Relaxed surfaces of SnMgAs2 (Pna21)

Miller indices refer to the conventional cell with roughly a = 7.4 Å, b = 8.5 Å, c = 7.0 Å. A slab's termination, or an adsorbate's site, needn't be the most stable one. Unless it was free, the lattice is the bulk crystal's, which may come from another functional.

A (112) slab (32 As, 16 Mg and 16 Sn atoms), relaxed in r2SCAN+rVV10 with the first 24 atoms held:
64
Lattice="11.2772 0 0 -1.7303 13.1455 0 0 0 25.8894" pbc="T T F"
As 10.109 4.395 10.848
Mg 7.655 12.61 10.843
Mg 7.663 5.188 11.374
As 8.42 10.153 11.359
As 6.04 3.171 11.621
Mg 3.615 11.45 11.569
Mg 3.622 4.028 12.101
As 4.452 9.029 12.068
As 2.052 1.972 12.371
Sn -0.446 10.216 12.352
Sn -0.331 2.901 12.817
As 0.464 7.83 12.818
As 9.361 0.843 13.071
Sn 6.835 9.024 13.098
Sn 6.95 1.709 13.563
As 7.672 6.6 13.581
Mg 2.882 7.887 13.799
As 3.605 12.817 13.804
Mg 2.889 0.465 14.33
As 3.646 5.429 14.314
Mg 10.118 6.727 14.525
As -0.464 11.593 14.576
As -0.322 4.306 15.024
Mg 8.395 12.45 15.056
As 7.473 2.782 7.49
As 8.319 11.374 7.624
As 4.033 9.148 7.684
Sn 6.066 4.889 7.963
As 3.487 1.457 8.191
As -0.235 7.734 8.273
Sn 5.816 10.989 8.27
Mg 3.301 4.023 8.361
Mg 1.556 9.564 8.69
As 10.806 0.31 8.8
Mg 9.533 2.613 9.02
Mg 8.881 8.931 9.078
Sn 5.849 1.794 9.328
As 7.059 6.835 9.343
Sn 4.617 7.706 9.83
Sn 1.917 0.52 10.093
As 5.204 12.708 10.062
As 2.866 5.716 10.185
Sn 0.372 6.589 10.479
As 1.168 11.307 10.608
Sn 6.046 5.529 15.424
As 6.75 10.444 15.362
As 7.028 3.068 15.81
Sn 4.291 11.289 15.841
As 2.869 9.137 15.979
Sn 2.054 4.443 16.103
As 2.929 2.049 16.404
Mg 9.557 2.693 16.492
Sn 0.523 10.063 16.477
Mg 7.467 8.42 16.816
As 10.063 8.148 16.869
Mg 5.33 1.476 16.994
Sn 1.31 0.429 17.496
Mg 3.706 7.234 17.544
As 10.093 0.393 17.551
As 6.15 6.481 17.797
Sn -0.657 5.792 17.882
As 3.602 12.31 18.197
As 1.913 5.562 18.415
As 1.216 11.722 18.486

A (120) slab (24 As, 12 Mg and 12 Sn atoms), relaxed in r2SCAN+rVV10:
48
Lattice="6.973 0 0 0 16.9902 0 0 0 23.0342" pbc="T T F"
As 2.669 6.262 6.817
As 2.746 10.633 6.853
As 2.632 1.981 7.031
As 2.78 14.798 7.022
Mg 0.357 10.494 7.688
Mg 0.294 14.76 7.706
Sn 0.42 6.294 7.769
Sn 0.26 2.083 7.864
Mg 3.303 8.459 8.161
Mg 3.303 4.209 8.3
Sn 3.348 12.598 8.369
As 6.004 16.92 8.421
As 5.975 4.226 8.455
As 5.996 8.359 8.474
As 6.023 12.625 8.461
Sn 3.34 16.885 8.467
As 2.544 8.372 10.735
As 2.524 4.2 10.83
As 2.56 12.646 10.89
Sn 6.922 12.573 10.905
Mg 6.863 16.903 10.949
As 2.521 16.966 10.949
Mg 6.861 4.227 11.022
Sn 6.899 8.373 10.963
Mg 3.375 10.466 12.013
As 6.046 2.047 12.145
Sn 3.435 2.12 12.129
Sn 3.413 6.32 12.071
As 6.007 14.718 12.086
Mg 3.376 14.78 12.085
As 6.01 10.494 12.205
As 6.031 6.321 12.299
As 2.537 2.068 14.574
As 2.509 6.334 14.56
As 2.488 10.467 14.579
As 2.518 14.764 14.613
Sn 6.826 14.798 14.568
Sn 6.834 2.095 14.666
Mg 6.79 10.484 14.734
Mg 6.79 6.235 14.873
Sn 3.746 12.61 15.17
Mg 3.843 4.199 15.347
Sn 3.906 8.399 15.266
Mg 3.781 16.923 15.328
As 6.118 12.712 16.004
As 6.266 16.885 16.012
As 6.232 4.06 16.181
As 6.156 8.431 16.218

A (122) slab (40 As, 20 Mg and 20 Sn atoms), relaxed in r2SCAN+rVV10 with the first 28 atoms held:
80
Lattice="11.0439 0 0 -4.4027 15.6385 0 0 0 26.4344" pbc="T T F"
Mg -0.263 2.414 11.421
Mg 1.427 6.331 11.443
Sn 3.075 10.32 11.417
Sn 4.719 14.225 11.404
As 1.943 3.791 11.644
As 3.613 7.773 11.618
As 5.287 11.687 11.628
As -4.094 15.527 11.664
Mg 5.259 0.209 12.234
Mg 6.948 4.127 12.256
Sn 8.597 7.96 12.287
Sn -0.803 11.864 12.274
As 9.135 3.143 13.324
As -0.235 7.056 13.335
As 1.428 11.042 13.316
As 3.063 14.945 13.297
Sn 4.719 7.34 13.941
Sn 3.075 3.435 13.954
Mg 6.379 11.168 13.958
Mg -2.976 15.086 13.98
As 3.613 0.889 14.155
As 5.287 4.803 14.165
As 6.95 8.642 14.201
As -2.459 12.545 14.181
Sn 8.597 1.075 14.823
Sn -0.803 4.98 14.811
Mg 0.857 8.963 14.771
Mg 2.546 12.881 14.793
Sn 2.281 6.143 7.02
Sn 3.548 8.788 7.761
As 6.002 9.007 7.978
As -3.16 12.913 7.994
Mg 5.607 13.837 7.985
Mg 0.888 2.631 8.051
As 2.909 1.154 8.198
As 4.408 5.027 8.182
Sn 7.075 1.723 8.46
As 9.593 2.861 9.013
As 0.474 6.793 9.018
As 2.015 10.612 9.009
As 3.578 14.826 9.067
Mg 1.642 13.156 9.287
Sn 9.484 5.359 9.385
Mg -0.102 9.249 9.454
Mg 6.773 11.025 9.513
Mg 5.292 7.012 9.621
Sn -2.493 14.789 9.652
Sn 3.733 3.122 9.8
As 5.944 2.247 10.82
As 7.503 6.176 10.772
As -2.077 10.084 10.796
As -0.266 13.95 10.811
As 4.675 11.979 15.757
As 1.396 4.179 15.896
As 10.839 0.12 15.95
As 3.179 8.06 15.986
Sn 4.835 0.47 16.448
Mg 6.527 4.15 16.42
Mg 7.957 8.395 16.648
As -0.814 9.646 16.568
Sn -1.451 12.181 16.557
As 8.544 5.788 16.71
As 7.091 1.683 16.799
As 0.796 13.545 16.769
Mg 0.643 2.133 17.426
Sn 4.409 9.977 17.372
Mg 2.512 5.976 17.509
Sn 5.744 13.645 17.458
As 3.317 2.095 17.914
As 4.351 4.096 17.919
Sn 0.837 8.978 18.383
As 6.775 9.85 18.533
As -3.323 12.113 18.469
Sn -0.871 4.996 18.576
Mg 2.532 12.856 18.624
Mg 8.724 0.949 18.706
As 2.736 10.338 19.404
As 0.883 6.663 19.51
As -0.637 2.753 19.623
As 4.458 14.212 19.601

A (100) slab (16 As, 8 Mg and 8 Sn atoms), relaxed in r2SCAN+rVV10:
32
Lattice="6.973 0 0 0 8.5641 0 0 0 26.6444" pbc="T T F"
As 6.35 5.355 6.794
As 6.13 1.066 7.207
Mg 3.948 5.308 7.592
Sn 3.733 1.027 7.909
Sn 6.838 7.343 8.31
As 2.537 7.397 8.334
Mg 6.83 3.359 8.383
As 2.538 3.245 8.468
Mg 3.422 7.492 10.842
As 6.048 7.511 10.824
As 6.045 3.229 10.899
Sn 3.428 3.246 10.968
As 2.546 1.072 12.1
Mg 6.899 1.071 12.087
As 2.532 5.394 12.103
Sn 6.88 5.388 12.072
As 6.018 1.112 14.541
As 6.033 5.354 14.544
Sn 3.394 1.106 14.572
Mg 3.412 5.353 14.557
As 2.558 7.511 15.745
Sn 6.914 7.528 15.677
As 2.562 3.229 15.821
Mg 6.908 3.21 15.803
As 6.024 7.527 18.176
Sn 3.352 3.06 18.334
As 6.023 3.115 18.31
Mg 3.344 7.641 18.261
Sn 0.247 5.309 18.736
Mg 0.461 1.026 19.053
As 2.644 5.348 19.438
As 2.863 1.073 19.85

A (113) slab (40 As, 20 Mg and 20 Sn atoms), relaxed in r2SCAN+rVV10 with the first 32 atoms held:
80
Lattice="11.2772 0 0 3.0431 18.1116 0 0 0 24.8859" pbc="T T F"
Sn 10.831 5.082 10.403
As 0.464 2.651 10.474
As 4.309 11.219 10.677
Mg 5.932 13.25 10.763
Sn 6.835 3.783 10.945
As 7.672 1.313 11.026
As 11.599 9.914 11.222
Mg 13.169 11.987 11.29
Mg 2.882 2.547 11.45
As 3.646 0.038 11.558
As 7.631 8.686 11.728
Sn 9.216 10.758 11.813
Mg 10.118 1.284 11.977
As 13.999 16.926 12.074
As 3.605 7.411 12.26
Sn 5.219 9.46 12.355
Sn 9.101 18.051 12.549
As 10.011 15.62 12.619
As 10.813 6.077 12.822
Mg 12.436 8.108 12.909
Sn 5.104 16.752 13.09
As 5.942 14.283 13.171
As 6.825 4.772 13.367
Mg 8.395 6.844 13.436
Mg 12.429 15.517 13.596
As 13.193 13.008 13.703
As 2.858 3.543 13.873
Sn 4.442 5.616 13.958
Mg 8.388 14.253 14.123
As 9.225 11.783 14.219
As 10.109 2.268 14.405
Sn 11.723 4.317 14.5
As 2.851 0.58 7.334
As 2.123 10.361 7.266
As 9.446 8.795 7.434
As 13.13 17.552 7.803
Sn 5.051 1.748 8.227
As 5.398 7.508 8.155
Mg 9.033 11.072 8.24
Mg 2.864 12.774 8.189
As 8.972 16.293 8.274
Sn 0.635 1.144 8.401
Sn 4.13 9.559 8.604
Mg 7.674 0.044 8.733
As 1.194 6.343 8.803
Sn 11.659 8.85 8.766
As 4.808 14.619 8.787
Mg 6.507 16.682 9.044
Mg 7.819 7.619 9.174
As 8.464 5.037 9.347
As 12.311 13.888 9.648
Mg 3.641 6.313 9.734
Sn 2.722 15.879 9.68
As 4.488 3.784 9.853
As 8.367 12.604 10.127
Sn 9.899 14.772 10.09
Mg 7.581 9.927 14.426
As 5.147 10.457 14.791
Sn 4.276 12.939 14.79
Mg 3.62 1.303 14.94
As 6.164 0.933 15.044
Mg 7.803 3.026 15.099
Sn 11.534 11.776 15.344
As 12.504 9.222 15.429
As 5.061 17.576 15.596
Mg 3.758 8.532 15.73
Sn 10.763 7.44 15.995
As 12.69 16.699 15.979
Sn 10.178 16.818 15.969
As 8.355 8.19 16.07
Sn 11.06 0.835 16.486
Sn 7.099 6.029 16.531
Mg 5.863 15.256 16.465
As 4.513 6.157 16.561
As 8.917 14.721 16.748
Mg 13.157 14.379 16.998
As 11.002 5.087 17.067
As 4.292 13.432 17.306
As 8.719 4.267 17.408
As 10.753 13.204 17.486

A (101) slab (24 As, 12 Mg and 12 Sn atoms), relaxed in r2SCAN+rVV10 with the first 21 atoms held:
48
Lattice="8.5641 0 0 0 10.122 0 0 0 28.8872" pbc="T T F"
Sn 5.363 0.163 11.42
As 7.502 8.804 11.618
As 3.195 8.865 11.569
Sn 1.081 4.388 12.214
Mg 5.334 4.322 12.265
As 5.369 1.95 13.331
As 1.062 2.002 13.273
Sn 7.483 7.626 13.947
Mg 3.23 7.679 13.883
As 5.344 6.145 14.146
As 1.087 6.205 14.096
Sn 3.201 1.729 14.742
Mg 7.512 1.662 14.792
As 3.22 9.465 15.8
As 7.477 9.412 15.858
Mg 1.052 5.02 16.411
Sn 5.363 4.967 16.474
As 3.195 3.546 16.623
As 7.502 3.486 16.673
Mg 5.334 9.125 17.319
Sn 1.081 9.192 17.269
Mg 5.778 9.259 7.807
Sn 0.132 9.353 7.756
As 5.308 6.816 8.036
As 1.098 7.07 8.166
Sn 7.546 2.936 8.765
As 1.083 1.331 8.969
As 5.4 1.348 9.047
Mg 3.229 2.7 9.264
Sn 3.289 7.122 9.589
Mg 7.365 6.925 9.687
As 7.484 4.577 10.823
As 3.227 4.748 10.785
Mg 1.052 0.221 11.371
As 0.906 6.848 18.314
As 5.282 6.68 18.49
Mg 3.211 2.325 18.928
Sn 7.64 2.331 19.032
As 1.154 0.797 19.17
As 5.411 0.942 19.237
Sn 3.017 6.496 19.831
Mg 7.445 6.539 20.04
As 2.227 4.09 20.651
As 8.453 4.167 20.784
Mg 0.973 9.161 21.043
Sn 5.487 9.205 21.047
As 3.263 8.128 21.849
As 7.442 8.128 22.142

A (010) slab (16 As, 8 Mg and 8 Sn atoms), relaxed in r2SCAN+rVV10:
32
Lattice="6.973 0 0 0 7.3369 0 0 0 29.3401" pbc="T T F"
As 6.211 6.841 6.814
As 2.584 4.135 7.083
Mg 3.796 6.411 7.586
Sn 0.167 4.726 7.721
Mg 6.912 0.586 9.125
As 2.581 0.625 9.304
Sn 3.427 3.111 9.323
As 6.062 3.044 9.352
As 6.073 6.766 11.372
As 2.559 4.295 11.487
Mg 6.901 4.283 11.529
Sn 3.45 6.753 11.457
As 2.575 0.548 13.617
Sn 6.935 0.531 13.566
Mg 3.435 2.998 13.585
As 6.051 2.988 13.636
As 2.575 4.217 15.723
As 6.051 6.657 15.704
Sn 6.935 4.199 15.774
Mg 3.435 6.666 15.755
Mg 6.901 0.615 17.811
As 2.559 0.627 17.853
Sn 3.45 3.085 17.883
As 6.073 3.097 17.968
As 2.581 4.294 20.036
As 6.062 6.713 19.988
Sn 3.427 6.779 20.017
Mg 6.912 4.254 20.215
Sn 0.167 1.058 21.619
Mg 3.796 2.742 21.754
As 2.584 0.467 22.257
As 6.211 3.172 22.526

A (102) slab (32 As, 16 Mg and 16 Sn atoms), relaxed in r2SCAN+rVV10 with the first 24 atoms held:
64
Lattice="8.5641 0 0 0 16.2464 0 0 0 26.4395" pbc="T T F"
Mg 7.512 15.328 11.132
Sn 3.201 15.407 11.105
As 7.477 12.742 11.407
As 3.22 12.81 11.369
As 5.344 3.543 11.912
As 1.087 3.615 11.884
Mg 3.23 5.082 12.14
Sn 7.483 5.011 12.184
Mg 5.334 12.014 12.706
Sn 1.081 12.093 12.679
As 1.062 9.496 12.943
As 5.369 9.428 12.981
As 7.502 0.229 13.487
As 3.195 0.302 13.458
Mg 1.052 1.769 13.715
Sn 5.363 1.698 13.759
Mg 7.512 8.701 14.281
Sn 3.201 8.78 14.254
As 3.22 6.183 14.518
As 7.477 6.115 14.556
As 1.087 13.235 15.033
As 5.344 13.162 15.061
Sn 7.483 14.631 15.333
Mg 3.23 14.702 15.289
As 3.634 13.663 6.641
As 7.786 13.399 7.012
Mg 1.467 14.567 7.806
Sn 5.612 14.586 7.815
As 7.609 2.863 7.893
As 3.239 3.085 8.104
Mg 4.279 11.581 8.059
Sn 4.27 5.366 8.4
As 6.274 9.906 8.449
Mg 7.192 5.278 8.468
Sn 8.037 11.797 9.074
Mg 5.535 2.467 9.438
Sn 1.051 2.584 9.455
As 2.148 11.202 9.561
As 1.084 16.162 9.808
As 5.404 16.112 9.888
As 3.378 7 10.233
As 7.738 6.944 10.376
Sn 5.57 8.429 10.544
Mg 1.372 8.639 10.547
Sn 1.059 5.396 15.825
Mg 5.374 5.343 15.935
As 1.327 2.824 16.059
As 5.403 2.732 16.154
As 3.15 9.851 16.585
As 7.47 9.942 16.709
Mg 7.687 1.809 16.845
Mg 1.104 11.385 16.93
Sn 5.245 11.306 16.977
As 3.426 16.099 17.538
Mg 3.275 7.528 17.724
Sn 3.314 2.557 17.849
Sn 7.309 7.598 17.838
As 7.66 15.577 17.817
As 0.979 6.364 18.253
Sn 1.517 14.629 18.328
Mg 5.295 14.527 18.364
As 5.354 6.198 18.471
As 2.093 12.332 19.278
As 4.54 12.256 19.351

A (112) slab (64 As, 32 Mg and 32 Sn atoms), relaxed in r2SCAN+rVV10 with the first 44 atoms held:
128
Lattice="13.2589 0 0 2.9434 22.3615 0 0 0 26.1696" pbc="T T F"
As 10.439 1.508 11.359
Mg 5.616 2.907 11.374
As 11.91 12.689 11.359
Mg 7.088 14.087 11.374
As 3.828 4.779 11.621
Mg 12.352 6.103 11.569
As 5.299 15.96 11.621
Mg 13.824 17.283 11.569
As 9.842 5.589 12.068
Mg 4.993 7.064 12.101
As 11.314 16.769 12.068
Mg 6.464 18.245 12.101
As 3.159 8.889 12.371
Sn 11.659 10.29 12.352
As 4.631 20.07 12.371
Sn 13.131 21.47 12.352
As 9.174 9.699 12.818
Sn 4.391 11.13 12.817
As 10.646 20.879 12.818
Sn 5.863 22.311 12.817
As 1.086 1.789 13.071
Sn 9.526 3.227 13.098
As 2.557 12.97 13.071
Sn 10.998 14.408 13.098
As 7.014 2.713 13.581
Sn 2.259 4.067 13.563
As 8.486 13.893 13.581
Sn 3.731 15.248 13.563
As 13.709 5.934 13.804
Mg 8.915 7.294 13.799
As 15.181 17.115 13.804
Mg 10.387 18.475 13.799
As 6.379 6.857 14.314
Mg 1.556 8.256 14.33
As 7.85 18.038 14.314
Mg 3.028 19.436 14.33
Mg 6.82 0.271 14.525
Mg 8.292 11.452 14.525
As 13.027 10.128 14.576
As 14.498 21.309 14.576
As 5.782 10.938 15.024
As 7.254 22.118 15.024
Mg 12.72 1.233 15.056
Mg 14.192 12.413 15.056
As 3.249 3.354 7.503
As 11.671 1.429 7.62
Sn 13.907 16.72 7.586
As 10.108 6.028 7.747
As 11.39 17.364 7.764
Sn 5.512 4.493 7.958
As 6.229 15.083 7.977
As 2.458 7.469 8.21
As 3.908 18.522 8.233
Sn 11.633 3.949 8.33
Mg 5.013 7.343 8.322
As 9.198 10.371 8.337
As 10.539 21.727 8.283
Mg 6.412 17.829 8.389
Mg 12.095 19.731 8.665
As 0.352 0.355 8.804
Mg 10.885 8.429 8.808
As 2.105 11.572 8.756
Mg 2.812 1.288 8.964
Mg 4.476 12.583 9.045
Mg 9.165 1.247 9.089
As 8.374 14.709 9.219
As 7.333 3.292 9.347
Sn 2.462 5.096 9.334
Sn 3.962 16.149 9.431
Mg 9.959 12.526 9.494
Sn 8.526 5.585 9.815
As 14.705 15.512 9.808
Sn 9.869 16.861 9.829
Sn 1.978 9.321 10.03
As 8.096 18.773 10.122
Sn 3.196 20.29 10.067
As 13.402 4.271 10.151
As 6.741 7.528 10.174
Sn 7.935 9.847 10.484
Sn 9.365 21.111 10.464
As 13.949 19.73 10.576
As 12.723 8.592 10.658
Mg 14.521 13.039 10.704
As 4.492 0.561 10.826
Mg 12.997 1.809 10.888
As 6.076 11.707 10.888
As 12.428 14.329 15.329
Sn 7.554 15.618 15.301
As 10.893 3.075 15.391
Sn 6.171 4.474 15.418
As 3.625 3.799 15.79
Sn 12.106 5.366 15.832
As 5.033 15.129 15.816
Sn 13.558 16.639 15.836
As 10.147 7.059 15.99
Sn 5.626 8.61 16.073
As 11.601 18.333 16.072
Sn 6.934 19.727 16.095
As 3.157 7.968 16.447
Sn 11.463 9.193 16.436
Mg 2.919 1.362 16.487
As 9.96 11.294 16.628
As 4.435 19.307 16.55
Sn 12.895 20.593 16.563
Mg 4.958 12.731 16.775
As 8.161 0.149 16.851
Mg 8.769 2.692 16.86
Mg 2.244 5.64 16.96
Mg 3.555 16.934 16.995
Mg 10.672 13.713 17.119
As 2.347 12.2 17.446
As 0.577 1.342 17.518
Mg 8.12 6.665 17.572
Sn 1.719 9.708 17.564
Mg 9.514 17.792 17.558
Sn 3.09 21.248 17.603
As 8.566 15.104 17.711
As 7.064 4.343 17.823
Sn 8.729 22.199 17.897
Sn 7.811 11.079 17.979
As 13.227 5.919 18.197
Sn 13.574 13.763 18.156
As 14.64 16.168 18.162
As 8.06 19.691 18.441
As 14.481 19.719 18.389
As 12.916 8.338 18.528
As 6.699 8.768 18.469
As 6.958 13.427 18.658

A (102) slab (32 As, 16 Mg and 16 Sn atoms), relaxed in r2SCAN+rVV10 with the first 24 atoms held:
64
Lattice="8.5641 0 0 0 16.2464 0 0 0 26.4213" pbc="T T F"
As 7.502 13.483 11.116
As 3.195 13.556 11.088
Mg 1.052 15.022 11.345
Sn 5.363 14.952 11.389
Mg 7.512 5.708 11.911
Sn 3.201 5.787 11.884
As 3.22 3.19 12.147
As 7.477 3.122 12.186
As 1.087 10.242 12.662
As 5.344 10.169 12.691
Mg 3.23 11.709 12.919
Sn 7.483 11.638 12.963
Mg 5.334 2.395 13.485
Sn 1.081 2.474 13.458
As 1.062 16.123 13.722
As 5.369 16.055 13.76
As 3.195 6.929 14.237
As 7.502 6.856 14.266
Sn 5.363 8.325 14.538
Mg 1.052 8.396 14.494
Sn 3.201 15.407 15.033
Mg 7.512 15.328 15.06
As 7.477 12.742 15.335
As 3.22 12.81 15.297
As 5.401 12.714 7.14
As 1.315 13.083 7.229
As 3.242 3.764 7.572
Sn 0.255 15.332 7.611
Mg 5.898 15.144 7.656
As 7.482 3.733 7.801
Sn 5.258 4.785 8.597
Mg 1.155 4.925 8.591
Mg 7.621 12.449 8.565
As 3.227 9.759 8.723
Sn 3.394 12.392 8.723
As 1.149 0.621 9.508
As 5.365 0.572 9.535
As 7.498 10.113 9.568
Mg 3.261 2.172 9.685
Sn 7.544 2.036 9.805
Sn 1.225 9.157 10.232
Mg 5.215 9.056 10.262
As 5.374 6.433 10.598
As 1.059 6.553 10.604
As 1.112 3.61 15.763
As 5.381 3.535 15.932
Mg 3.256 5.047 16.089
Sn 7.52 5.006 16.168
Sn 1.082 12.203 16.643
As 0.877 9.611 16.807
Mg 5.329 12.018 16.78
As 5.213 9.309 17.002
Mg 0.993 1.394 17.065
As 3.271 0.336 17.372
As 7.298 0.298 17.408
Sn 2.883 8.237 17.557
Mg 7.478 8.164 17.671
Sn 5.282 1.951 18.122
As 2.208 5.96 18.475
As 8.323 5.89 18.559
Mg 3.278 14.299 18.558
Sn 7.308 14.287 18.603
As 0.99 13.059 19.077
As 5.345 12.897 19.273

A (210) slab (32 As, 16 Mg and 16 Sn atoms), relaxed in r2SCAN+rVV10 with the first 24 atoms held:
64
Lattice="6.973 0 0 0 18.6335 0 0 0 27.1824" pbc="T T F"
Sn 3.49 14.417 11.367
As 6.105 14.431 11.384
As 2.614 16.86 11.636
Mg 6.967 16.879 11.657
Mg 3.48 3.107 12.13
As 6.1 3.108 12.158
As 2.614 5.559 12.487
Mg 6.967 5.56 12.514
Mg 3.48 10.421 12.988
As 6.1 10.441 13.008
Sn 0.003 12.883 13.278
As 2.619 12.87 13.261
Sn 3.49 17.81 13.904
As 6.105 17.813 13.926
Sn 0.003 1.618 14.113
As 2.619 1.615 14.091
Sn 3.49 6.545 14.739
As 6.105 6.558 14.756
As 2.614 8.987 15.009
Mg 6.967 9.007 15.029
Mg 3.48 13.868 15.503
As 6.1 13.869 15.531
As 2.614 16.32 15.859
Mg 6.967 16.321 15.887
As 6.151 14.794 7.003
As 2.666 17.416 7.153
As 6.125 3.602 7.835
Sn 3.727 15.183 7.773
Sn 0.237 16.94 7.869
As 2.724 6.293 8.128
As 6.359 10.807 8.413
Sn 3.699 3.985 8.535
Mg 0.204 5.852 8.684
Mg 3.939 11.081 9.111
As 2.554 13.352 9.113
Mg 6.835 13.239 9.152
Mg 3.466 18.231 9.576
As 6.086 18.371 9.657
As 2.624 2.068 9.829
Sn 0 2.214 9.883
Sn 3.491 7.092 10.562
As 6.108 7.148 10.602
Sn 6.933 9.653 10.635
As 2.606 9.525 10.689
As 6.086 2.602 16.343
Mg 3.433 2.484 16.485
As 2.611 4.995 16.638
Sn 6.934 5.08 16.757
As 6.09 9.861 17.334
Sn 3.44 9.784 17.393
As 2.6 12.277 17.355
Sn 6.96 12.294 17.478
Mg 0.429 1.069 18.012
As 6.049 17.442 18.126
Sn 3.373 17.522 18.108
Mg 3.767 6.403 18.572
As 2.854 1.3 18.714
Mg 0.327 8.035 18.841
As 6.199 5.708 19.112
Mg 3.682 13.651 19.236
Sn 0.211 15.519 19.338
As 2.752 8.578 19.518
As 6.189 13.213 19.83
As 2.618 15.878 20.03

A (110) slab (16 As, 8 Mg and 8 Sn atoms), relaxed in r2SCAN+rVV10 with the first 12 atoms held:
32
Lattice="6.973 0 0 0 11.2772 0 0 0 24.5019" pbc="T T F"
Sn 3.49 2.712 10.421
As 6.105 2.721 10.441
Sn 0.003 9.101 11.297
As 2.619 9.083 11.285
Mg 3.48 6.665 11.756
As 6.1 6.689 11.77
As 2.614 1.875 12.732
Mg 6.967 1.884 12.758
Mg 3.48 10.706 13.125
As 6.1 10.715 13.151
As 2.614 5.901 14.113
Mg 6.967 5.925 14.127
As 2.737 8.532 6.919
As 6.237 5.634 7.394
Mg 0.336 7.969 7.627
Mg 3.842 6.428 7.916
As 2.769 1.21 8.42
Sn 3.385 9.982 8.906
Mg 0.258 0.938 8.95
As 6.067 9.905 8.999
Sn 6.943 5.132 9.768
As 2.616 5.098 9.9
Sn 3.464 3.451 14.603
As 6.1 3.527 14.659
Sn 6.935 9.788 15.434
Sn 3.825 7.624 15.512
As 2.619 9.866 15.527
As 6.236 7.396 16.244
Sn 0.266 2.123 16.435
Mg 3.826 0.442 16.842
As 2.669 2.767 17.007
As 6.301 0.019 17.53
